Relaxed crystal structures

Pa2InSb (I4/mmm), relaxed in r2SCAN:
{"group": "I4/mmm", "cell": {"a": 5.872, "c": 6.055}, "sites": [["Pa", "4d", 0, 0.5, 0.25], ["In", "2a", 0, 0, 0], ["Sb", "2b", 0, 0, 0.5]]}

Th2ZrNbSb2 (Immm), relaxed in r2SCAN:
{"group": "Immm", "cell": {"a": 4.32, "b": 4.398, "c": 16.585}, "sites": [["Th", "4i", 0, 0, 0.3271], ["Sb", "4i", 0, 0, 0.1241], ["Zr", "2d", 0.5, 0, 0.5], ["Nb", "2b", 0, 0.5, 0.5]]}

Th2ZrNbSb2 (P-4m2), relaxed in r2SCAN:
{"group": "P-4m2", "cell": {"a": 4.316, "c": 8.46}, "sites": [["Zr", "1a", 0, 0, 0], ["Nb", "1b", 0.5, 0.5, 0], ["Sb", "2g", 0, 0.5, 0.2416], ["Th", "2g", 0, 0.5, 0.6426]]}

Th3Zr2Sb2S (P4/mmm), relaxed in r2SCAN:
{"group": "P4/mmm", "cell": {"a": 4.318, "c": 11.409}, "sites": [["Zr", "2f", 0, 0.5, 0], ["Sb", "2g", 0, 0, 0.1909], ["Th", "2h", 0.5, 0.5, 0.2598], ["Th", "1b", 0, 0, 0.5], ["S", "1d", 0.5, 0.5, 0.5]]}

ThPaZr2Sb2 (I4mm), relaxed in r2SCAN:
{"group": "I4mm", "cell": {"a": 4.341, "c": 16.805}, "sites": [["Th", "2a", 0, 0, 0.326], ["Pa", "2a", 0, 0, 0.6784], ["Sb", "2a", 0, 0, 0.1339], ["Sb", "2a", 0, 0, 0.8786], ["Zr", "4b", 0, 0.5, 0.0081]]}

Th4Zr3MoSb4 (C2/m), relaxed in r2SCAN:
{"group": "C2/m", "cell": {"a": 6.182, "b": 16.573, "c": 6.18, "beta": 91.19}, "sites": [["Mo", "2a", 0, 0, 0], ["Zr", "2b", 0, 0.5, 0], ["Zr", "2c", 0, 0, 0.5], ["Zr", "2d", 0, 0.5, 0.5], ["Sb", "8j", 0.2455, 0.1245, 0.2473], ["Th", "8j", 0.2501, 0.1729, 0.7517]]}

Th2SbN (P4/nmm), relaxed in r2SCAN:
{"group": "P4/nmm", "origin": 1, "cell": {"a": 4.66, "c": 9.145}, "sites": [["Th", "2a", 0, 0, 0], ["Th", "2c", 0, 0.5, 0.6544], ["Sb", "2c", 0, 0.5, 0.2929], ["N", "2c", 0, 0.5, 0.9093]]}

Th2TiNbSb2 (Immm), relaxed in r2SCAN:
{"group": "Immm", "cell": {"a": 4.461, "b": 4.255, "c": 16.028}, "sites": [["Th", "4i", 0, 0, 0.3324], ["Sb", "4i", 0, 0, 0.1213], ["Ti", "2d", 0.5, 0, 0.5], ["Nb", "2b", 0, 0.5, 0.5]]}

Zr2TiNbSb2 (Immm), relaxed in r2SCAN:
{"group": "Immm", "cell": {"a": 4.132, "b": 3.942, "c": 15.322}, "sites": [["Zr", "4i", 0, 0, 0.3262], ["Sb", "4i", 0, 0, 0.1339], ["Ti", "2d", 0.5, 0, 0.5], ["Nb", "2b", 0, 0.5, 0.5]]}

Th2HfNbSb2 (Immm), relaxed in r2SCAN:
{"group": "Immm", "cell": {"a": 4.345, "b": 4.347, "c": 16.543}, "sites": [["Th", "4i", 0, 0, 0.3273], ["Sb", "4i", 0, 0, 0.1235], ["Hf", "2d", 0.5, 0, 0.5], ["Nb", "2b", 0, 0.5, 0.5]]}

ThZrNbSb (Cmcm), relaxed in r2SCAN:
{"group": "Cmcm", "cell": {"a": 4.501, "b": 21.914, "c": 4.048}, "sites": [["Nb", "4c", 0, 0.0499, 0.25], ["Zr", "4c", 0, 0.4454, 0.25], ["Sb", "4c", 0, 0.85, 0.25], ["Th", "4c", 0, 0.695, 0.25]]}

ThZrNbSb (P21/m), relaxed in r2SCAN:
{"group": "P2_1/m", "cell": {"a": 4.601, "b": 4.026, "c": 10.995, "beta": 100.34}, "sites": [["Nb", "2e", 0.0781, 0.25, 0.0963], ["Zr", "2e", 0.5818, 0.75, 0.1081], ["Sb", "2e", 0.1652, 0.75, 0.3011], ["Th", "2e", 0.7031, 0.25, 0.3869]]}

Th2HfTaSb2 (P-4m2), relaxed in r2SCAN:
{"group": "P-4m2", "cell": {"a": 4.3, "c": 8.413}, "sites": [["Hf", "1a", 0, 0, 0], ["Ta", "1b", 0.5, 0.5, 0], ["Sb", "2g", 0, 0.5, 0.2408], ["Th", "2g", 0, 0.5, 0.6447]]}

Th2HfTaSb2 (Immm), relaxed in r2SCAN:
{"group": "Immm", "cell": {"a": 4.309, "b": 4.38, "c": 16.487}, "sites": [["Th", "4i", 0, 0, 0.3277], ["Sb", "4i", 0, 0, 0.123], ["Hf", "2d", 0.5, 0, 0.5], ["Ta", "2b", 0, 0.5, 0.5]]}

Th2ZrNbSb2 (Immm), relaxed in PBEsol:
{"group": "Immm", "cell": {"a": 4.29, "b": 4.364, "c": 16.22}, "sites": [["Th", "4i", 0, 0, 0.3286], ["Sb", "4i", 0, 0, 0.125], ["Zr", "2d", 0.5, 0, 0.5], ["Nb", "2b", 0, 0.5, 0.5]]}
